Relaxed surfaces of AcNi2Co (R-3m)

Miller indices refer to the conventional cell with roughly a = 4.1 Å, c = 15.2 Å. A slab's termination, or an adsorbate's site, needn't be the most stable one. Unless it was free, the lattice is the bulk crystal's, which may come from another functional.

A (0001) slab (3 Ac, 3 Co and 6 Ni atoms, net moment 5 μB), relaxed in PBEsol with the first 4 atoms held:
12
Lattice="4.0562 0 0 -2.0281 3.5127 0 0 0 28.6086" pbc="T T F"
Ac 0 2.342 12.877
Ni 2.028 1.171 14.999
Co 0 0 15.365
Ni 0 2.342 15.732
Ac 0 0 8.143
Ni 0 2.342 10.005
Co 2.028 1.171 10.218
Ni 0 0 10.828
Ac 2.028 1.171 17.894
Ni 0 0 20.126
Co 0 2.342 20.201
Ni 2.028 1.171 20.649

A (0001) slab (6 Ac, 6 Co and 12 Ni atoms, net moment 10.2 μB), relaxed in PBEsol:
24
Lattice="4.0562 0 0 0 7.0255 0 0 0 30.7307" pbc="T T F"
Ac 0 0.001 8.302
Ni 2.028 5.876 10.019
Ni 0 2.314 10.059
Co 0 4.666 10.423
Co 2.028 1.18 10.463
Ni 2.028 3.523 10.472
Ni 0 7 10.928
Ac 0 2.386 12.835
Ac 2.028 5.82 12.91
Ni 2.028 1.171 14.985
Ni 0 4.685 15.034
Co 0 0 15.365
Co 2.028 3.513 15.365
Ni 0 2.34 15.697
Ni 2.028 5.855 15.746
Ac 2.028 1.205 17.821
Ac 0 4.64 17.896
Ni 0 0.026 19.803
Co 0 2.36 20.308
Ni 2.028 3.502 20.259
Co 2.028 5.845 20.267
Ni 2.028 1.149 20.711
Ni 0 4.711 20.672
Ac 0 7.024 22.429

A (10-14) slab (5 Ac, 5 Co and 10 Ni atoms, net moment 8.1 μB), relaxed in PBEsol:
20
Lattice="4.0562 0 0 0 6.8342 0 0 0 27.2356" pbc="T T F"
Ni 0 1.904 8.215
Ac 2.028 6.435 8.45
Co 2.028 2.868 8.709
Ni 0 4.15 9.083
Ni 2.028 4.427 10.427
Co 0 5.48 11.024
Ac 0 2.013 11.056
Ni 2.028 6.508 11.661
Ni 0 6.772 13.018
Co 2.028 1.01 13.618
Ac 2.028 4.427 13.618
Ni 0 2.082 14.218
Ni 2.028 2.346 15.574
Ac 0 0.007 16.18
Co 0 3.373 16.212
Ni 2.028 4.427 16.809
Ni 0 4.704 18.153
Co 2.028 5.986 18.527
Ac 2.028 2.418 18.786
Ni 0 0.115 19.02

A (10-17) slab (12 Ac, 12 Co and 24 Ni atoms, net moment 19.9 μB), relaxed in PBEsol:
48
Lattice="4.0562 0 0 0 19.1781 0 0 0 26.739" pbc="T T F"
Ac 0 18.693 8.031
Ni 0 5.132 8.823
Ni 2.028 14.677 8.833
Co 2.028 6.228 9.142
Co 0 15.705 9.133
Ni 2.028 17.037 9.144
Ni 0 7.483 9.213
Ac 2.028 3.075 9.699
Ac 0 12.519 9.651
Ni 2.028 8.268 10.241
Ni 0 17.688 10.472
Co 2.028 18.969 10.491
Co 0 9.282 10.73
Ni 0 0.952 10.825
Ni 2.028 10.547 10.918
Ac 0 6.047 11.581
Ac 2.028 15.524 11.593
Ni 2.028 1.547 12.079
Ni 0 11.159 12.133
Co 0 2.743 12.386
Co 2.028 12.331 12.407
Ni 0 13.508 12.724
Ni 2.028 3.902 12.759
Ac 2.028 8.993 13.369
Ac 0 18.611 13.37
Ni 0 4.524 13.98
Ni 2.028 14.096 14.015
Co 0 15.274 14.332
Co 2.028 5.683 14.353
Ni 2.028 16.446 14.606
Ni 0 6.879 14.66
Ac 0 12.081 15.146
Ac 2.028 2.38 15.158
Ni 0 17.058 15.821
Ni 2.028 7.475 15.914
Co 2.028 18.322 16.009
Co 0 8.635 16.248
Ni 2.028 9.917 16.267
Ni 0 0.158 16.498
Ac 0 5.351 17.04
Ac 2.028 15.085 17.088
Ni 2.028 0.943 17.526
Co 0 2.198 17.597
Ni 0 10.567 17.595
Co 2.028 11.899 17.606
Ni 2.028 3.295 17.916
Ni 0 12.928 17.906
Ac 2.028 8.911 18.708

A (1 0 -1 10) slab (8 Ac, 8 Co and 16 Ni atoms, net moment 13.1 μB), relaxed in PBEsol with the first 12 atoms held:
32
Lattice="4.0562 0 0 0 12.7229 0 0 0 26.9136" pbc="T T F"
Ni 2.028 1.699 12.022
Co 0 2.92 12.143
Ac 2.028 9.282 12.143
Ni 2.028 4.141 12.264
Ni 0 4.932 13.396
Co 2.028 6.153 13.517
Ac 0 12.515 13.517
Ni 0 7.374 13.638
Ni 2.028 8.165 14.77
Ac 2.028 3.024 14.891
Co 0 9.386 14.891
Ni 2.028 10.607 15.012
Ni 0 4.719 8.304
Ni 0 7.133 8.262
Co 2.028 5.866 8.384
Ni 2.028 8.039 9.175
Ac 2.028 2.745 9.376
Co 0 9.154 9.542
Ni 2.028 10.388 9.606
Ni 0 11.29 10.515
Ac 0 6.07 10.804
Ni 0 0.933 10.89
Co 2.028 12.364 10.888
Ac 0 6.171 16.209
Ni 0 11.36 16.233
Ni 0 1.086 16.287
Co 2.028 12.541 16.474
Co 0 3.236 17.349
Ni 2.028 1.923 17.525
Ni 2.028 4.293 17.537
Ac 2.028 9.646 17.479
Ac 0 0.45 18.848
